Relaxed crystal structures

Mg2CdSe3 (Cc), relaxed in r2SCAN:
{"group": "Cc", "cell": {"a": 7.355, "b": 12.74, "c": 7.36, "beta": 109.49}, "sites": [["Mg", "4a", 0, 0.0829, 0], ["Mg", "4a", 0.0021, 0.2486, 0.4999], ["Cd", "4a", 0.002, 0.415, 0.001], ["Se", "4a", 0.3708, 0.0876, 0.1182], ["Se", "4a", 0.3732, 0.2551, 0.6289], ["Se", "4a", 0.3853, 0.4169, 0.1292]]}

MgZnSeS (P3m1), relaxed in r2SCAN:
{"group": "P3m1", "cell": {"a": 4.017, "c": 6.525}, "sites": [["Mg", "1a", 0, 0, 0], ["Zn", "1b", "1/3", "2/3", 0.4746], ["Se", "1a", 0, 0, 0.6025], ["S", "1b", "1/3", "2/3", 0.116]]}

Mg2ZnTe3 (Cc), relaxed in r2SCAN:
{"group": "Cc", "cell": {"a": 7.773, "b": 13.499, "c": 7.752, "beta": 109.2}, "sites": [["Mg", "4a", 0, 0.084, 0], ["Mg", "4a", 0.0007, 0.2529, 0.5005], ["Zn", "4a", 0.0012, 0.4198, 0.0015], ["Te", "4a", 0.3636, 0.4159, 0.1191], ["Te", "4a", 0.3799, 0.2423, 0.6201], ["Te", "4a", 0.3824, 0.077, 0.1363]]}

MgZnS2 (Pna21), relaxed in r2SCAN:
{"group": "Pna2_1", "cell": {"a": 6.775, "b": 7.842, "c": 6.363}, "sites": [["Mg", "4a", 0.0868, 0.6237, 0], ["Zn", "4a", 0.0802, 0.1259, 0.0023], ["S", "4a", 0.0744, 0.1182, 0.3703], ["S", "4a", 0.0911, 0.6321, 0.3857]]}
